Relaxed structures from a DFT study of these cases:
- AsH3 adsorbed on dried amorphous SiO2, with strained, exposed Si and 1.4 free OH per nm²
- the reaction AsH3 → AsH2* + H* (with the H going to the surface's O, opening one of the surface's Si-O bonds) on dried amorphous SiO2, with strained, exposed Si and 1.4 free OH per nm²
- the reaction AsH3 → AsH2* + H* (opening one of the surface's Si-O bonds) on dried amorphous SiO2, with strained, exposed Si and 1.4 free OH per nm²
- the reaction O-H* + AsH3 → O-AsH2* + H2 on dried amorphous SiO2, with strained, exposed Si and 1.4 free OH per nm²

They can include metastable forms and reference structures, such as a clean host or a free molecule. Learned potentials proposed many of the starting structures, and made any amorphous part.

A slab (AsH11O58Si29), relaxed in r2SCAN+rVV10 with the first 34 atoms held:
99
Lattice="12.0481 0 0 -0.1842 12.0409 0 0 0 27.5" pbc="T T F"
H 6.495 8.504 6
H 1.397 2.37 6.221
H 5.891 4.253 6.189
H 11.44 11.547 6.236
O 0.269 11.59 6.618
O 0.771 2.226 6.933
O 8.161 3.645 7.092
H 10.634 4.226 7.212
Si 6.606 3.958 7.436
Si 6.571 8.685 7.449
Si 0.771 0.764 7.654
O 7.192 10.182 7.744
H 2.94 4.14 7.884
Si 9.444 3.98 8.027
O 5.941 2.668 8.148
O 7.549 7.546 8.092
O 5.076 8.57 8.086
O 2.237 0.405 8.21
O 6.488 5.182 8.481
O 9.145 0.083 8.704
O 11.695 0.874 8.784
O 9.067 5.368 8.81
O 3.884 10.753 8.875
O 9.703 2.679 8.951
Si 7.654 6.183 8.968
Si 7.948 10.878 9
Si 3.326 0.06 9.346
Si 10.2 1.178 9.301
Si 4.285 9.267 9.312
O 8.806 9.659 9.647
O 2.968 8.441 9.835
O 6.863 11.426 10.101
O 5.329 9.28 10.562
O 2.308 11.819 10.685
Si 2.996 4.279 9.364
O 3.067 5.873 9.536
Si 5.356 2.494 9.631
O 4.485 1.139 9.656
O 4.36 3.693 10.016
O 1.77 3.61 10.215
O 7.378 6.417 10.545
O 6.67 2.597 10.561
Si 2.87 7.039 10.608
O 10.408 1.047 10.878
Si 9.16 9.516 11.248
O 1.419 6.798 11.296
O 10.632 10.077 11.581
O 9.189 3.199 11.691
O 4.111 7.117 11.662
Si 7.107 11.61 11.689
Si 7.711 2.533 11.772
Si 1.371 3.284 11.767
O 9.026 7.993 11.771
O 11.818 3.093 11.865
O 8.073 0.959 11.981
Si 10.474 2.213 12
Si 7.737 7.03 11.994
Si 5.051 8.424 11.954
O 8.06 10.376 12.082
Si 2.04 0.27 12.168
O 2.105 1.908 12.253
O 6.468 7.907 12.521
O 0.332 11.861 12.477
O 1.768 4.597 12.682
O 5.835 11.796 12.681
Si 1.202 6.136 12.763
Si 11.351 10.678 12.913
O 4.293 9.36 13.021
O 6.991 3.113 13.072
O 8.056 5.917 13.118
O 11.731 6.096 13.341
O 2.835 11.621 13.268
O 10.384 1.46 13.406
O 0.257 9.481 13.477
O 1.951 7.235 13.73
Si 3.61 10.415 14.037
O 10.194 11.15 13.969
Si 6.282 0.031 14.306
Si 9.39 0.476 14.337
Si 1.2 8.541 14.395
O 7.707 11.679 14.49
Si 7.363 2.74 14.609
Si 8.199 5.724 14.736
O 6.168 1.581 14.881
Si 11.365 6.33 14.929
O 2.456 9.532 14.873
O 4.853 11.132 14.895
O 8.698 1.924 14.967
O 9.763 6.116 15.091
O 7.651 4.245 15.222
H 7.298 7.675 15.341
O 0.068 7.768 15.354
O 7.234 6.741 15.55
O -0.037 5.173 15.879
H 0.861 5.327 16.179
As 10.46 0.498 16.596
H 11.363 1.677 16.774
H 11.169 11.451 17.113
H 9.577 0.7 17.788

A slab (AsH11O58Si29), relaxed in r2SCAN+rVV10 with the first 34 atoms held:
99
Lattice="12.0481 0 0 -0.1842 12.0409 0 0 0 27.5" pbc="T T F"
H 6.495 8.504 6
H 1.397 2.37 6.221
H 5.891 4.253 6.189
H 11.44 11.547 6.236
O 0.269 11.59 6.618
O 0.771 2.226 6.933
O 8.161 3.645 7.092
H 10.634 4.226 7.212
Si 6.606 3.958 7.436
Si 6.571 8.685 7.449
Si 0.771 0.764 7.654
O 7.192 10.182 7.744
H 2.94 4.14 7.884
Si 9.444 3.98 8.027
O 5.941 2.668 8.148
O 7.549 7.546 8.092
O 5.076 8.57 8.086
O 2.237 0.405 8.21
O 6.488 5.182 8.481
O 9.145 0.083 8.704
O 11.695 0.874 8.784
O 9.067 5.368 8.81
O 3.884 10.753 8.875
O 9.703 2.679 8.951
Si 7.654 6.183 8.968
Si 7.948 10.878 9
Si 3.326 0.06 9.346
Si 10.2 1.178 9.301
Si 4.285 9.267 9.312
O 8.806 9.659 9.647
O 2.968 8.441 9.835
O 6.863 11.426 10.101
O 5.329 9.28 10.562
O 2.308 11.819 10.685
Si 2.981 4.293 9.355
O 3.068 5.885 9.524
Si 5.342 2.504 9.635
O 4.484 1.142 9.652
O 4.337 3.698 10.006
O 1.747 3.635 10.201
O 6.598 2.636 10.643
O 7.392 6.404 10.552
Si 2.863 7.041 10.605
O 10.46 1.074 10.87
O 1.406 6.801 11.276
Si 9.112 9.527 11.276
O 9.17 3.242 11.548
O 4.099 7.121 11.665
O 10.528 10.165 11.725
Si 7.069 11.621 11.683
Si 7.733 2.517 11.761
Si 1.373 3.321 11.761
O 9.015 7.996 11.784
O 8.114 0.936 11.874
Si 10.459 2.295 11.924
O 11.814 3.154 11.877
Si 7.74 7.008 12.011
Si 5.05 8.419 11.955
O 7.956 10.338 12.085
Si 2.029 0.291 12.162
O 2.097 1.931 12.226
O 6.457 7.872 12.525
O 0.313 11.911 12.498
O 5.789 11.919 12.644
O 1.785 4.629 12.667
Si 1.207 6.167 12.761
O 4.314 9.385 13.013
Si 11.335 10.758 13.011
O 8.071 5.897 13.143
O 7.206 2.979 13.19
O 10.222 1.592 13.339
O 11.743 6.108 13.348
O 2.826 11.634 13.251
O 0.218 9.554 13.566
O 1.941 7.307 13.685
Si 3.606 10.431 14.025
O 10.247 11.325 14.137
Si 9.324 0.521 14.221
Si 6.256 0.075 14.278
O 7.689 11.707 14.323
Si 1.197 8.575 14.42
Si 7.521 2.651 14.751
Si 8.253 5.688 14.763
Si 11.407 6.341 14.947
O 2.467 9.557 14.869
O 4.852 11.166 14.866
O 6.247 1.573 14.984
H 1.266 2.503 15.109
O 9.798 6.132 15.106
O 8.809 1.747 15.233
O 7.839 4.17 15.278
H 7.263 7.575 15.449
O 0.087 7.774 15.365
As 2.692 2.752 15.575
O 7.235 6.628 15.594
H 2.923 1.263 15.777
O 0.113 5.244 15.875
H 11.742 4.387 15.986
H 2.233 2.918 17.014

A slab (AsH11O58Si29), relaxed in r2SCAN+rVV10 with the first 34 atoms held:
99
Lattice="12.0481 0 0 -0.1842 12.0409 0 0 0 27.5" pbc="T T F"
H 6.495 8.504 6
H 1.397 2.37 6.221
H 5.891 4.253 6.189
H 11.44 11.547 6.236
O 0.269 11.59 6.618
O 0.771 2.226 6.933
O 8.161 3.645 7.092
H 10.634 4.226 7.212
Si 6.606 3.958 7.436
Si 6.571 8.685 7.449
Si 0.771 0.764 7.654
O 7.192 10.182 7.744
H 2.94 4.14 7.884
Si 9.444 3.98 8.027
O 5.941 2.668 8.148
O 7.549 7.546 8.092
O 5.076 8.57 8.086
O 2.237 0.405 8.21
O 6.488 5.182 8.481
O 9.145 0.083 8.704
O 11.695 0.874 8.784
O 9.067 5.368 8.81
O 3.884 10.753 8.875
O 9.703 2.679 8.951
Si 7.654 6.183 8.968
Si 7.948 10.878 9
Si 3.326 0.06 9.346
Si 10.2 1.178 9.301
Si 4.285 9.267 9.312
O 8.806 9.659 9.647
O 2.968 8.441 9.835
O 6.863 11.426 10.101
O 5.329 9.28 10.562
O 2.308 11.819 10.685
Si 2.994 4.279 9.363
O 3.063 5.873 9.536
Si 5.356 2.495 9.63
O 4.485 1.14 9.656
O 4.358 3.694 10.016
O 1.767 3.611 10.215
O 7.381 6.415 10.547
O 6.669 2.6 10.561
Si 2.866 7.039 10.607
O 10.412 1.049 10.879
Si 9.156 9.514 11.25
O 1.415 6.802 11.297
O 10.629 10.075 11.579
O 9.19 3.2 11.688
O 4.104 7.118 11.664
Si 7.106 11.61 11.689
Si 7.713 2.531 11.769
Si 1.37 3.285 11.767
O 9.022 7.992 11.774
O 11.818 3.095 11.869
O 8.075 0.958 11.974
Si 10.474 2.214 12.001
Si 7.737 7.026 12.001
Si 5.048 8.423 11.951
O 8.054 10.373 12.081
Si 2.038 0.273 12.166
O 2.106 1.91 12.252
O 6.456 7.888 12.523
O 0.33 11.865 12.471
O 1.771 4.6 12.68
O 5.83 11.802 12.677
Si 1.203 6.138 12.764
Si 11.351 10.681 12.906
O 4.292 9.36 13.021
O 6.994 3.106 13.072
O 8.053 5.905 13.121
O 11.735 6.1 13.345
O 2.831 11.621 13.267
O 10.379 1.465 13.409
O 0.262 9.487 13.473
O 1.954 7.236 13.733
Si 3.611 10.419 14.034
O 10.197 11.156 13.963
Si 6.28 0.034 14.302
Si 9.383 0.485 14.342
Si 1.202 8.547 14.393
O 7.704 11.688 14.476
Si 7.368 2.737 14.61
Si 8.228 5.727 14.738
O 6.167 1.584 14.883
Si 11.381 6.33 14.937
O 2.46 9.533 14.874
O 4.849 11.138 14.892
O 8.701 1.926 14.981
O 9.787 6.081 15.106
O 7.635 4.251 15.214
H 6.454 6.892 15.42
O 0.071 7.778 15.355
O 7.403 6.861 15.554
O 0.008 5.188 15.882
H 0.896 5.369 16.194
As 10.467 0.21 16.573
H 11.92 0.574 16.578
H 10.393 10.854 17.098
H 10.028 0.933 17.811

A slab (AsH11O58Si29), relaxed in r2SCAN+rVV10 with the first 34 atoms held:
99
Lattice="12.0481 0 0 -0.1842 12.0409 0 0 0 27.5" pbc="T T F"
H 6.495 8.504 6
H 1.397 2.37 6.221
H 5.891 4.253 6.189
H 11.44 11.547 6.236
O 0.269 11.59 6.618
O 0.771 2.226 6.933
O 8.161 3.645 7.092
H 10.634 4.226 7.212
Si 6.606 3.958 7.436
Si 6.571 8.685 7.449
Si 0.771 0.764 7.654
O 7.192 10.182 7.744
H 2.94 4.14 7.884
Si 9.444 3.98 8.027
O 5.941 2.668 8.148
O 7.549 7.546 8.092
O 5.076 8.57 8.086
O 2.237 0.405 8.21
O 6.488 5.182 8.481
O 9.145 0.083 8.704
O 11.695 0.874 8.784
O 9.067 5.368 8.81
O 3.884 10.753 8.875
O 9.703 2.679 8.951
Si 7.654 6.183 8.968
Si 7.948 10.878 9
Si 3.326 0.06 9.346
Si 10.2 1.178 9.301
Si 4.285 9.267 9.312
O 8.806 9.659 9.647
O 2.968 8.441 9.835
O 6.863 11.426 10.101
O 5.329 9.28 10.562
O 2.308 11.819 10.685
Si 2.977 4.296 9.355
O 3.068 5.888 9.525
Si 5.34 2.507 9.635
O 4.484 1.142 9.652
O 4.333 3.698 10.005
O 1.744 3.644 10.207
O 6.592 2.649 10.648
O 7.392 6.406 10.551
Si 2.863 7.042 10.609
O 10.466 1.077 10.869
O 1.41 6.796 11.286
Si 9.113 9.53 11.277
O 9.172 3.248 11.539
O 4.099 7.125 11.669
O 10.528 10.169 11.73
Si 7.071 11.626 11.682
Si 7.735 2.522 11.758
Si 1.373 3.325 11.766
O 9.016 7.999 11.784
O 8.115 0.942 11.855
Si 10.457 2.3 11.92
O 11.813 3.159 11.883
Si 7.74 7.01 12.01
Si 5.052 8.423 11.957
O 7.957 10.342 12.085
Si 2.031 0.293 12.16
O 2.097 1.933 12.223
O 6.458 7.875 12.526
O 0.314 11.916 12.498
O 5.795 11.926 12.645
O 1.789 4.626 12.683
Si 1.212 6.166 12.774
O 4.317 9.391 13.014
Si 11.339 10.762 13.013
O 8.07 5.897 13.14
O 7.224 2.978 13.194
O 10.209 1.596 13.333
O 2.827 11.639 13.253
O 11.749 6.107 13.364
O 0.226 9.559 13.565
O 1.947 7.31 13.693
Si 3.611 10.439 14.026
O 10.258 11.332 14.145
Si 9.334 0.525 14.233
Si 6.262 0.085 14.279
O 7.696 11.716 14.32
Si 1.202 8.581 14.423
H 0.446 2.462 14.771
Si 7.536 2.652 14.756
Si 8.251 5.694 14.76
O 2.472 9.564 14.871
O 4.857 11.174 14.865
O 6.258 1.58 14.986
Si 11.402 6.354 14.959
O 9.79 6.157 15.104
O 8.821 1.749 15.248
O 7.852 4.173 15.28
H 7.231 7.571 15.43
O 0.09 7.786 15.369
H 0.967 0.546 15.637
O 7.22 6.625 15.586
As 1.541 1.954 15.694
O 0.083 5.257 15.906
H 11.681 4.42 16.04
H 0.707 2.278 16.923

A slab (AsH11O58Si29), relaxed in r2SCAN+rVV10 with the first 34 atoms held:
99
Lattice="12.0481 0 0 -0.1842 12.0409 0 0 0 27.5" pbc="T T F"
H 6.495 8.504 6
H 1.397 2.37 6.221
H 5.891 4.253 6.189
H 11.44 11.547 6.236
O 0.269 11.59 6.618
O 0.771 2.226 6.933
O 8.161 3.645 7.092
H 10.634 4.226 7.212
Si 6.606 3.958 7.436
Si 6.571 8.685 7.449
Si 0.771 0.764 7.654
O 7.192 10.182 7.744
H 2.94 4.14 7.884
Si 9.444 3.98 8.027
O 5.941 2.668 8.148
O 7.549 7.546 8.092
O 5.076 8.57 8.086
O 2.237 0.405 8.21
O 6.488 5.182 8.481
O 9.145 0.083 8.704
O 11.695 0.874 8.784
O 9.067 5.368 8.81
O 3.884 10.753 8.875
O 9.703 2.679 8.951
Si 7.654 6.183 8.968
Si 7.948 10.878 9
Si 3.326 0.06 9.346
Si 10.2 1.178 9.301
Si 4.285 9.267 9.312
O 8.806 9.659 9.647
O 2.968 8.441 9.835
O 6.863 11.426 10.101
O 5.329 9.28 10.562
O 2.308 11.819 10.685
Si 2.987 4.295 9.356
O 3.079 5.887 9.521
Si 5.344 2.502 9.634
O 4.484 1.141 9.652
O 4.343 3.697 10.008
O 1.754 3.643 10.209
O 6.604 2.621 10.639
O 7.393 6.403 10.552
Si 2.867 7.04 10.606
O 10.457 1.073 10.87
O 1.413 6.79 11.278
Si 9.113 9.524 11.273
O 9.172 3.237 11.552
O 4.101 7.122 11.667
O 10.532 10.162 11.707
Si 7.068 11.617 11.684
Si 7.735 2.513 11.763
Si 1.376 3.324 11.766
O 9.016 7.994 11.784
O 8.116 0.932 11.893
Si 10.464 2.293 11.924
O 11.816 3.154 11.873
Si 7.74 7.007 12.013
Si 5.051 8.421 11.957
O 7.96 10.337 12.084
Si 2.027 0.293 12.159
O 2.098 1.933 12.23
O 6.458 7.874 12.524
O 0.308 11.92 12.491
O 5.786 11.914 12.641
O 1.785 4.624 12.686
Si 1.206 6.165 12.767
O 4.311 9.387 13.012
Si 11.334 10.758 12.995
O 8.071 5.897 13.145
O 7.198 2.987 13.183
O 10.238 1.584 13.339
O 11.738 6.112 13.342
O 2.82 11.635 13.253
O 0.228 9.564 13.547
O 1.937 7.311 13.687
Si 3.602 10.432 14.025
O 10.233 11.312 14.115
Si 9.315 0.514 14.203
Si 6.251 0.074 14.277
O 7.681 11.698 14.326
Si 1.191 8.581 14.416
Si 7.518 2.652 14.742
Si 8.261 5.687 14.765
Si 11.414 6.348 14.946
O 2.462 9.561 14.87
O 4.845 11.169 14.865
H 1.597 1.277 15.049
O 6.243 1.575 14.973
O 9.805 6.133 15.105
O 8.804 1.743 15.213
O 7.836 4.168 15.275
O 0.066 7.801 15.354
H 7.316 7.577 15.501
O 7.244 6.626 15.6
H 11.974 4.352 15.844
O 0.155 5.29 15.875
As 0.573 1.884 15.982
H 11.863 0.582 16.121
H 1.419 1.608 17.205

A slab (AsH11O58Si29), relaxed in r2SCAN+rVV10 with the first 34 atoms held:
99
Lattice="12.0481 0 0 -0.1842 12.0409 0 0 0 27.5" pbc="T T F"
H 6.495 8.504 6
H 1.397 2.37 6.221
H 5.891 4.253 6.189
H 11.44 11.547 6.236
O 0.269 11.59 6.618
O 0.771 2.226 6.933
O 8.161 3.645 7.092
H 10.634 4.226 7.212
Si 6.606 3.958 7.436
Si 6.571 8.685 7.449
Si 0.771 0.764 7.654
O 7.192 10.182 7.744
H 2.94 4.14 7.884
Si 9.444 3.98 8.027
O 5.941 2.668 8.148
O 7.549 7.546 8.092
O 5.076 8.57 8.086
O 2.237 0.405 8.21
O 6.488 5.182 8.481
O 9.145 0.083 8.704
O 11.695 0.874 8.784
O 9.067 5.368 8.81
O 3.884 10.753 8.875
O 9.703 2.679 8.951
Si 7.654 6.183 8.968
Si 7.948 10.878 9
Si 3.326 0.06 9.346
Si 10.2 1.178 9.301
Si 4.285 9.267 9.312
O 8.806 9.659 9.647
O 2.968 8.441 9.835
O 6.863 11.426 10.101
O 5.329 9.28 10.562
O 2.308 11.819 10.685
Si 2.994 4.281 9.363
O 3.072 5.875 9.534
Si 5.356 2.495 9.632
O 4.486 1.139 9.656
O 4.356 3.692 10.016
O 1.765 3.616 10.215
O 7.374 6.421 10.543
O 6.664 2.603 10.571
Si 2.87 7.038 10.608
O 10.412 1.045 10.879
Si 9.159 9.517 11.247
O 1.42 6.792 11.294
O 10.632 10.079 11.575
O 9.193 3.198 11.684
O 4.111 7.119 11.662
Si 7.106 11.612 11.689
Si 7.715 2.532 11.774
Si 1.372 3.289 11.768
O 9.024 7.995 11.772
O 11.82 3.089 11.876
O 8.077 0.958 11.974
Si 10.474 2.21 12
Si 7.734 7.032 11.992
Si 5.048 8.426 11.955
O 8.057 10.375 12.081
Si 2.041 0.277 12.166
O 2.111 1.914 12.25
O 6.467 7.909 12.526
O 0.328 11.876 12.468
O 1.764 4.6 12.684
O 5.83 11.806 12.676
Si 1.202 6.141 12.768
Si 11.357 10.685 12.9
O 4.293 9.365 13.021
O 7.018 3.104 13.089
O 8.05 5.914 13.111
O 11.724 6.106 13.332
O 2.83 11.624 13.268
O 10.371 1.471 13.416
O 0.267 9.499 13.471
O 1.946 7.251 13.722
Si 3.605 10.418 14.038
O 10.194 11.155 13.955
Si 6.276 0.036 14.301
Si 9.38 0.478 14.345
Si 1.198 8.549 14.395
O 7.701 11.679 14.475
Si 7.383 2.732 14.629
Si 8.192 5.728 14.73
O 6.178 1.582 14.89
Si 11.363 6.353 14.921
O 2.453 9.54 14.876
O 4.85 11.138 14.891
O 8.711 1.908 15.013
O 9.755 6.124 15.086
O 7.68 4.24 15.23
H 7.149 7.643 15.214
O 0.045 7.792 15.339
O 7.216 6.741 15.533
H 11.708 4.396 15.908
O 0.063 5.266 15.872
As 10.426 0.066 16.585
H 11.919 0.203 16.6
H 10.142 10.695 17.067
H 10.097 0.804 17.85

A slab (H8O58Si29), relaxed in r2SCAN+rVV10 with the first 34 atoms held:
95
Lattice="12.0481 0 0 -0.1842 12.0409 0 0 0 27.5" pbc="T T F"
H 6.495 8.504 6
H 1.397 2.37 6.221
H 5.891 4.253 6.189
H 11.44 11.547 6.236
O 0.269 11.59 6.618
O 0.771 2.226 6.933
O 8.161 3.645 7.092
H 10.634 4.226 7.212
Si 6.606 3.958 7.436
Si 6.571 8.685 7.449
Si 0.771 0.764 7.654
O 7.192 10.182 7.744
H 2.94 4.14 7.884
Si 9.444 3.98 8.027
O 5.941 2.668 8.148
O 7.549 7.546 8.092
O 5.076 8.57 8.086
O 2.237 0.405 8.21
O 6.488 5.182 8.481
O 9.145 0.083 8.704
O 11.695 0.874 8.784
O 9.067 5.368 8.81
O 3.884 10.753 8.875
O 9.703 2.679 8.951
Si 7.654 6.183 8.968
Si 7.948 10.878 9
Si 3.326 0.06 9.346
Si 10.2 1.178 9.301
Si 4.285 9.267 9.312
O 8.806 9.659 9.647
O 2.968 8.441 9.835
O 6.863 11.426 10.101
O 5.329 9.28 10.562
O 2.308 11.819 10.685
Si 2.977 4.293 9.356
O 3.064 5.886 9.526
Si 5.341 2.506 9.635
O 4.484 1.142 9.652
O 4.335 3.698 10.005
O 1.746 3.64 10.209
O 6.593 2.646 10.647
O 7.392 6.404 10.552
Si 2.864 7.042 10.606
O 10.464 1.075 10.869
O 1.408 6.806 11.284
Si 9.111 9.526 11.276
O 9.172 3.243 11.544
O 4.099 7.122 11.667
O 10.527 10.165 11.726
Si 7.07 11.623 11.682
Si 7.735 2.518 11.759
Si 1.37 3.32 11.768
O 9.016 7.995 11.784
O 8.114 0.938 11.857
Si 10.458 2.294 11.924
O 11.811 3.156 11.88
Si 7.741 7.005 12.012
Si 5.054 8.419 11.955
O 7.955 10.337 12.084
Si 2.031 0.292 12.163
O 2.094 1.932 12.231
O 6.459 7.871 12.525
O 0.316 11.906 12.5
O 5.793 11.922 12.645
O 1.783 4.628 12.679
Si 1.206 6.167 12.764
O 4.317 9.385 13.013
Si 11.337 10.756 13.011
O 8.071 5.893 13.142
O 7.219 2.972 13.193
O 10.214 1.582 13.333
O 2.829 11.636 13.254
O 11.744 6.12 13.354
O 0.221 9.546 13.558
O 1.948 7.297 13.7
Si 3.614 10.436 14.023
O 10.257 11.32 14.145
Si 9.333 0.517 14.23
Si 6.264 0.078 14.279
O 7.696 11.706 14.318
Si 1.204 8.578 14.418
Si 7.539 2.646 14.755
Si 8.26 5.686 14.763
O 2.473 9.558 14.867
O 4.859 11.167 14.865
O 6.258 1.573 14.987
Si 11.402 6.349 14.951
O 9.795 6.164 15.098
O 8.818 1.738 15.243
O 7.848 4.168 15.278
O 0.103 7.781 15.38
H 7.283 7.571 15.466
O 7.231 6.621 15.591
O -0.002 5.179 15.871
H 0.834 5.356 16.302

A slab (H8O58Si29), relaxed in r2SCAN+rVV10 with the first 34 atoms held:
95
Lattice="12.0481 0 0 -0.1842 12.0409 0 0 0 27.5" pbc="T T F"
H 6.495 8.504 6
H 1.397 2.37 6.221
H 5.891 4.253 6.189
H 11.44 11.547 6.236
O 0.269 11.59 6.618
O 0.771 2.226 6.933
O 8.161 3.645 7.092
H 10.634 4.226 7.212
Si 6.606 3.958 7.436
Si 6.571 8.685 7.449
Si 0.771 0.764 7.654
O 7.192 10.182 7.744
H 2.94 4.14 7.884
Si 9.444 3.98 8.027
O 5.941 2.668 8.148
O 7.549 7.546 8.092
O 5.076 8.57 8.086
O 2.237 0.405 8.21
O 6.488 5.182 8.481
O 9.145 0.083 8.704
O 11.695 0.874 8.784
O 9.067 5.368 8.81
O 3.884 10.753 8.875
O 9.703 2.679 8.951
Si 7.654 6.183 8.968
Si 7.948 10.878 9
Si 3.326 0.06 9.346
Si 10.2 1.178 9.301
Si 4.285 9.267 9.312
O 8.806 9.659 9.647
O 2.968 8.441 9.835
O 6.863 11.426 10.101
O 5.329 9.28 10.562
O 2.308 11.819 10.685
Si 2.976 4.293 9.356
O 3.061 5.886 9.526
Si 5.34 2.507 9.634
O 4.483 1.143 9.652
O 4.333 3.699 10.005
O 1.744 3.639 10.208
O 6.591 2.653 10.646
O 7.395 6.402 10.553
Si 2.86 7.043 10.606
O 10.47 1.08 10.869
O 1.405 6.809 11.284
Si 9.108 9.526 11.279
O 9.172 3.248 11.541
O 4.093 7.123 11.669
O 10.522 10.166 11.734
Si 7.072 11.625 11.681
O 8.117 0.94 11.84
Si 7.737 2.518 11.753
Si 1.37 3.321 11.767
O 9.013 7.995 11.786
Si 10.458 2.3 11.923
O 11.811 3.162 11.883
Si 7.742 7.003 12.016
Si 5.053 8.418 11.953
O 7.95 10.337 12.084
Si 2.03 0.292 12.162
O 2.093 1.932 12.231
O 6.449 7.854 12.525
O 0.316 11.906 12.5
O 5.795 11.928 12.645
O 1.79 4.629 12.677
Si 1.209 6.166 12.764
O 4.32 9.384 13.014
Si 11.335 10.758 13.016
O 8.068 5.881 13.142
O 7.22 2.963 13.19
O 10.211 1.59 13.332
O 2.828 11.635 13.253
O 11.749 6.117 13.357
O 0.223 9.548 13.561
O 1.951 7.297 13.7
Si 3.617 10.438 14.021
Si 9.338 0.524 14.236
O 10.265 11.331 14.152
Si 6.266 0.081 14.279
O 7.7 11.721 14.311
Si 1.205 8.58 14.418
Si 7.538 2.648 14.753
Si 8.284 5.694 14.761
O 2.478 9.557 14.867
O 4.859 11.172 14.864
O 6.257 1.576 14.992
Si 11.42 6.341 14.957
O 9.822 6.117 15.11
O 8.822 1.75 15.248
O 7.818 4.179 15.271
O 0.11 7.781 15.383
H 6.445 6.722 15.516
O 7.4 6.773 15.583
O 0.054 5.184 15.867
H 0.859 5.41 16.334

A slab (H8O58Si29), relaxed in r2SCAN+rVV10 with the first 34 atoms held:
95
Lattice="12.0481 0 0 -0.1842 12.0409 0 0 0 27.5" pbc="T T F"
H 6.495 8.504 6
H 1.397 2.37 6.221
H 5.891 4.253 6.189
H 11.44 11.547 6.235
O 0.269 11.591 6.618
O 0.771 2.226 6.933
O 8.161 3.645 7.092
H 10.633 4.226 7.212
Si 6.606 3.958 7.436
Si 6.571 8.685 7.449
Si 0.771 0.764 7.654
O 7.192 10.182 7.743
H 2.94 4.14 7.884
Si 9.444 3.98 8.027
O 5.941 2.668 8.148
O 7.549 7.546 8.092
O 5.076 8.57 8.086
O 2.237 0.405 8.21
O 6.488 5.182 8.481
O 9.145 0.083 8.704
O 11.695 0.874 8.784
O 9.067 5.368 8.81
O 3.884 10.753 8.875
O 9.703 2.679 8.951
Si 7.654 6.183 8.968
Si 7.948 10.878 9
Si 3.326 0.06 9.347
Si 10.2 1.178 9.301
Si 4.285 9.267 9.312
O 8.806 9.659 9.647
O 2.968 8.441 9.835
O 6.863 11.426 10.101
O 5.329 9.28 10.562
O 2.308 11.819 10.685
Si 2.98 4.295 9.355
O 3.069 5.887 9.523
Si 5.342 2.505 9.634
O 4.484 1.142 9.652
O 4.337 3.699 10.005
O 1.749 3.64 10.207
O 6.596 2.64 10.645
O 7.389 6.406 10.551
Si 2.863 7.041 10.606
O 10.462 1.075 10.869
O 1.408 6.796 11.281
Si 9.112 9.527 11.276
O 9.172 3.244 11.544
O 4.099 7.123 11.666
O 10.529 10.165 11.724
Si 7.07 11.623 11.682
Si 7.735 2.518 11.759
Si 1.374 3.322 11.765
O 9.015 7.996 11.783
O 8.116 0.938 11.868
Si 10.46 2.297 11.921
O 11.814 3.157 11.877
Si 7.739 7.009 12.01
Si 5.05 8.421 11.955
O 7.957 10.339 12.084
Si 2.031 0.293 12.162
O 2.095 1.932 12.229
O 6.457 7.874 12.527
O 0.314 11.913 12.496
O 5.792 11.921 12.644
O 1.786 4.626 12.68
Si 1.209 6.165 12.768
O 4.315 9.387 13.013
Si 11.339 10.758 13.008
O 8.069 5.896 13.139
O 7.217 2.978 13.191
O 10.22 1.593 13.337
O 2.826 11.636 13.255
O 11.744 6.109 13.355
O 0.225 9.556 13.561
O 1.944 7.307 13.689
Si 3.608 10.434 14.025
O 10.254 11.326 14.136
Si 9.329 0.519 14.221
Si 6.259 0.078 14.278
O 7.693 11.708 14.319
Si 1.2 8.577 14.42
Si 7.532 2.649 14.752
Si 8.25 5.689 14.759
O 2.47 9.559 14.869
O 4.856 11.167 14.865
O 6.255 1.575 14.983
Si 11.401 6.351 14.952
O 9.79 6.149 15.103
O 8.817 1.743 15.238
O 7.851 4.168 15.279
H 7.197 7.559 15.404
O 0.086 7.783 15.364
O 7.218 6.618 15.585
O 0.093 5.256 15.891
H 11.708 4.41 16.019
